Orthorhombic Ga5N3Se2S from first principles

Ga5N3Se2S was modelled from Ga5P3Se3 (Pmm2; itself a constructed crystal) by replacing P by N, then replacing 33.3% of the Se by S in an ordered pattern.

Method
VASP relaxed the cell in r2SCAN, with PBE PAW potentials (N, S, Ga_d, Se), a 520 eV cutoff, Gaussian smearing of 0.1 eV. A copy was also relaxed with PBEsol (VASP) and the machine-learned potential PET-OMAD-S.

Computing times, on virtual CPUs of a shared Intel Xeon server
Method | k-points | One run
r2SCAN (VASP) | 9×3×6 | not given
PBEsol (VASP) | 9×3×6 | not given
MS2 (GPAW) | 9×3×6 | 5.3 min on 8 CPUs
OFR2 (VASP) | 9×3×6 | not given
HSE06 (VASP) | 10×4×6 | not given
PET-OMAD-S | n/a | under 1 s on 1 CPU
One run is the wall time to compute the 11-atom cell from scratch, at fixed geometry with those k-points, plus any analysis of its bands, orbitals and charges, which differs between methods. HSE06 (VASP) takes its exact exchange from every second k-point along each axis.

The formation energy's elemental references include the S8 molecule. Optical values are for the mean permittivity over polarisations, from direct transitions, broadened by 0.1 eV or more, and lack excitons, local fields and phonons. They have a k-mesh of their own (16×6×12), which can leave them a few per cent off. In tests on transparent crystals, the index at 589 nm was typically 11% too high in PBEsol and 6% too high in r2SCAN. In tests on known crystals, the index and extinction at 193 nm were typically 0.1 off, and at times 0.6.

Structure
The crystal is orthorhombic, Pmm2 (No. 25), with a = 3.442 Å, b = 10.431 Å, c = 4.849 Å. Its sites are N 1c (1/2, 0, 0.739), 2g (0, 0.1457, 0.243); Ga 1a (0, 0, 0.973), 2g (0, 0.3148, 0.055), 2h (1/2, 0.1416, 0.470); S 1b (0, 1/2, 0.290); Se 2h (1/2, 0.3368, 0.722).

Properties
Property | Method and value
Formation energy (eV/atom) | r2SCAN gives −0.507, PBEsol gives −0.447, PET-OMAD-S gives −0.450
Volume per atom (Å³) | r2SCAN gives 15.83, PBEsol gives 15.57, PET-OMAD-S gives 15.58
Reflectance at 589 nm (%) | r2SCAN gives 23.5, PBEsol gives 27.5
Refractive index at 589 nm | r2SCAN gives 2.85, PBEsol gives 3.16
Extinction coefficient at 193 nm | r2SCAN gives 2.05, PBEsol gives 2.24
Bulk modulus (GPa) | PET-OMAD-S gives 100

It has no band gap in r2SCAN.

Stability
At 0 K, PET-OMAD-S finds no imaginary vibration in a supercell of 44 atoms. Its r2SCAN energy of mixing from Ga5N3Se3 and Ga5N3S3 in the Pmm2 structure is +15 meV/atom.